Relaxed structures: Rb2PoBr6

In Rb2PoBr6, one Br atom in 24 (3-fold site) was replaced by Cl, Se or Te. All runs used one cell of 36 atoms, in which the atoms and the lattice relaxed.

Rb2PoBr6 (I4/m), relaxed in PBEsol:
{"group": "I4/m", "cell": {"a": 7.537, "c": 11.203}, "sites": [["Br", "4e", 0, 0, 0.2471], ["Br", "8h", 0.1986, 0.2914, 0.5], ["Po", "2a", 0, 0, 0], ["Rb", "4d", 0, 0.5, 0.25]]}

Cl substituting for Br (3-fold site) in Rb2PoBr6 (I4/m), 1 in 24, relaxed in r2SCAN:
36
Lattice="7.6142 7.6154 0 -7.65 7.6512 0 -0.0179 7.6333 11.3274" pbc="T T T"
Po 0.011 0.026 0
Cl 1.455 2.22 0
Br -1.625 5.368 0
Br 2.215 6.019 0
Br -5.345 6.127 0
Po -0.045 7.639 0
Br -2.316 9.222 0
Br 5.342 9.216 0
Br 1.552 9.906 0
Br -1.595 13.017 0
Rb 0.043 3.779 2.747
Br -0.034 7.636 2.777
Rb 3.788 7.621 2.812
Rb -0.026 11.459 2.841
Br -0.006 15.299 2.778
Rb -3.808 7.636 2.864
Br -3.843 11.419 2.871
Br 3.785 11.468 2.893
Br 1.522 5.372 5.629
Br 2.225 9.151 5.645
Br -2.272 13.741 5.618
Br -1.568 17.525 5.645
Br -2.254 6.108 5.71
Br -1.55 9.892 5.683
Po 3.792 11.438 5.672
Po -3.84 11.455 5.656
Br 1.504 13.005 5.698
Br 2.207 16.784 5.682
Br -3.847 11.485 8.435
Br 0.012 7.666 8.55
Br 3.789 11.401 8.457
Rb -3.826 15.27 8.463
Rb 3.77 15.254 8.516
Rb -0.043 19.093 8.486
Rb 0.025 11.412 8.581
Br -0.052 15.27 8.55

Se substituting for Br (3-fold site) in Rb2PoBr6 (I4/m), 1 in 24, spin-polarized, relaxed in HSE06:
36
Lattice="7.9136 7.8144 0 -7.7408 7.6482 0 0.0864 7.7313 11.5563" pbc="T T T"
Po 0.017 0.162 0
Se 1.23 2.57 0
Br -1.238 5.271 0
Br 2.497 6.264 0
Br -5.268 6.536 0
Po 0.134 7.666 0
Br -2.223 9.131 0
Br 5.611 9.454 0
Br 1.607 10.02 0
Br -1.427 13.171 0
Br 0.117 7.66 2.769
Rb 4.137 7.748 2.776
Rb -0.033 11.608 2.793
Br 0.153 15.525 2.783
Rb -3.775 7.697 3.048
Br -3.993 11.485 3.036
Br 4.224 11.629 3
Rb 0.004 3.906 3.209
Br 2.457 9.327 5.624
Br -1.547 9.918 5.629
Br 1.767 13.168 5.574
Br -2.188 13.75 5.678
Po -3.807 11.504 5.804
Po 4.021 11.587 5.752
Br 5.639 13.833 5.879
Br 2.544 17.058 5.932
Br -1.461 17.649 5.927
Br -6.06 13.085 5.982
Rb 0.09 11.637 8.347
Br 3.834 11.568 8.52
Rb -3.688 15.428 8.508
Br -3.603 11.546 8.556
Br 0.066 7.794 8.773
Br 0.203 15.391 8.787
Rb 4.224 15.48 8.78
Rb 0.054 19.34 8.763

Se substituting for Br (3-fold site) in Rb2PoBr6 (I4/m), 1 in 24, spin-polarized, relaxed in PBEsol:
36
Lattice="7.4615 7.6408 0 -7.293 7.4723 0 0.0843 7.5566 11.3701" pbc="T T T"
Se 1.867 2.17 0
Br -1.347 5.161 0
Br -4.961 5.795 0
Br 2.286 6.152 0
Po -7.094 7.509 0
Po -0.057 7.576 0
Br -2.604 8.914 0
Br 5.482 9.412 0
Br 1.447 9.903 0
Br -1.52 12.912 0
Rb 3.894 7.653 2.727
Br -0.034 7.584 2.762
Rb 0.051 11.44 2.826
Br 0.222 15.082 2.792
Rb 0.081 3.707 2.894
Br -3.606 11.247 2.922
Br 3.867 11.417 2.905
Rb -3.681 7.448 2.987
Br 2.287 9.077 5.579
Br -2.019 13.581 5.601
Br 1.459 5.371 5.699
Br -1.278 9.738 5.668
Po -3.558 11.287 5.689
Po 3.819 11.371 5.681
Br 1.543 12.928 5.671
Br -1.194 17.295 5.702
Br 5.359 13.666 5.769
Br 2.371 16.633 5.791
Br 3.771 11.331 8.448
Rb -3.597 15.004 8.383
Br -3.51 11.333 8.465
Rb 0.165 11.264 8.476
Rb 0.135 18.996 8.544
Br 0.138 7.526 8.578
Br 0.05 15.14 8.609
Rb 3.978 15.209 8.643

Se substituting for Br (3-fold site) in Rb2PoBr6 (I4/m), 1 in 24, spin-polarized, relaxed in r2SCAN:
36
Lattice="7.6768 7.7114 0 -7.4947 7.5328 0 0.091 7.6221 11.4728" pbc="T T T"
Se 1.606 2.316 0
Br -1.352 5.232 0
Br -5.079 6.092 0
Br 2.364 6.121 0
Po -7.403 7.585 0
Po 0.048 7.611 0
Br -2.337 9.093 0
Br 5.539 9.413 0
Br 1.61 9.92 0
Br -1.452 12.948 0
Br 0.056 7.604 2.78
Rb 3.972 7.673 2.767
Rb 0.058 11.468 2.84
Br 0.205 15.227 2.799
Br 3.986 11.499 2.937
Rb 0.032 3.802 3.035
Rb -3.712 7.573 2.986
Br -3.739 11.359 2.974
Br 2.33 9.192 5.642
Br -1.409 9.779 5.688
Po 3.913 11.463 5.718
Br 1.652 13.054 5.667
Br -2.068 13.637 5.681
Br 1.561 5.432 5.806
Po -3.673 11.374 5.754
Br 5.517 13.727 5.792
Br 2.422 16.814 5.83
Br -1.318 17.401 5.785
Rb 0.123 11.424 8.438
Br -3.599 11.41 8.536
Br 3.847 11.449 8.499
Rb -3.621 15.195 8.487
Rb 0.149 19.09 8.633
Br 0.114 7.605 8.674
Br 0.147 15.226 8.692
Rb 4.063 15.295 8.705

Te substituting for Br (3-fold site) in Rb2PoBr6 (I4/m), 1 in 24, spin-polarized, relaxed in HSE06:
36
Lattice="7.9594 7.8239 0 -7.7233 7.5944 0 0.118 7.7092 11.6644" pbc="T T T"
Po -0.045 0.156 0
Te 1.492 2.615 0
Br -1.049 5.096 0
Br -5.36 6.341 0
Br 2.6 6.301 0
Po 0.177 7.585 0
Br -2.278 8.92 0
Br 5.571 9.411 0
Br 1.545 9.989 0
Br -1.431 13.076 0
Br 0.164 7.595 2.769
Rb 4.174 7.75 2.838
Rb 0.005 11.625 2.794
Br 0.145 15.472 2.786
Rb -3.873 7.622 3.026
Br 4.327 11.551 3.03
Br -3.937 11.576 3.119
Rb 0.038 3.935 3.378
Br 1.859 13.19 5.531
Br -1.488 9.908 5.625
Br 2.513 9.351 5.731
Po 4.104 11.601 5.783
Br -2.122 13.739 5.831
Br 5.719 13.854 5.834
Br -5.329 9.236 5.933
Po -3.737 11.487 5.881
Br -1.37 17.617 6.039
Br -5.982 13.075 6.133
Rb 0.156 11.644 8.287
Br 3.904 11.691 8.545
Br -3.514 11.436 8.635
Rb -3.755 15.332 8.638
Rb 4.292 15.46 8.826
Br 0.027 7.763 8.878
Br 0.282 15.304 8.896
Rb 0.123 19.334 8.871

Te substituting for Br (3-fold site) in Rb2PoBr6 (I4/m), 1 in 24, spin-polarized, relaxed in PBEsol:
36
Lattice="7.6226 7.6481 0 -7.2639 7.2895 0 0.1793 7.4688 11.4997" pbc="T T T"
Te 1.809 2.45 0
Br -1.046 4.891 0
Br -4.951 5.732 0
Br 2.522 6.122 0
Po -7.173 7.379 0
Po 0.1 7.408 0
Br -2.452 8.712 0
Br 5.411 9.273 0
Br 1.526 9.783 0
Br -1.338 12.672 0
Br 0.09 7.423 2.77
Rb 4.025 7.585 2.781
Rb 0.175 11.291 2.843
Br 0.352 14.946 2.795
Br 4.111 11.283 2.94
Rb -3.653 7.309 2.99
Br -3.54 11.137 3.018
Rb 0.098 3.759 3.184
Br -1.177 9.538 5.648
Br 1.757 12.879 5.602
Br 2.428 9.027 5.65
Po 4.009 11.29 5.717
Br -1.844 13.371 5.728
Br -2.023 5.903 5.771
Po -3.434 11.11 5.783
Br 2.608 16.496 5.849
Br 1.578 5.41 5.898
Br -0.998 17.006 5.851
Rb 0.277 11.228 8.316
Br 3.903 11.316 8.481
Rb -3.474 14.778 8.509
Br -3.332 11.104 8.56
Br 0.173 7.477 8.705
Br 0.269 14.892 8.73
Rb 4.205 15.054 8.719
Rb 0.354 18.759 8.657

Te substituting for Br (3-fold site) in Rb2PoBr6 (I4/m), 1 in 24, spin-polarized, relaxed in r2SCAN:
36
Lattice="7.7728 7.7455 0 -7.4776 7.4525 0 0.1476 7.599 11.5703" pbc="T T T"
Po 0.019 0.069 0
Te 1.666 2.488 0
Br -1.142 5.07 0
Br -5.115 6.011 0
Br 2.538 6.187 0
Po 0.144 7.534 0
Br -2.306 8.929 0
Br 5.484 9.333 0
Br 1.609 9.897 0
Br -1.365 12.834 0
Br 0.139 7.544 2.783
Rb 4.055 7.672 2.833
Rb 0.133 11.448 2.847
Br 0.249 15.186 2.806
Rb -3.735 7.497 2.986
Br -3.68 11.38 3.048
Br 4.142 11.445 2.964
Rb 0.046 3.847 3.251
Br 1.798 13.093 5.619
Br 2.412 9.225 5.715
Br -1.349 9.704 5.673
Po 4.036 11.47 5.747
Br -2.099 5.966 5.775
Po -3.59 11.323 5.824
Br -1.952 13.565 5.796
Br 2.56 16.824 5.855
Br -1.202 17.303 5.897
Br 1.65 5.494 5.951
Rb 0.194 11.446 8.319
Br 3.945 11.526 8.522
Br -3.483 11.299 8.607
Rb -3.587 15.096 8.584
Rb 4.202 15.271 8.738
Rb 0.28 19.047 8.723
Br 0.102 7.587 8.764
Br 0.287 15.143 8.787
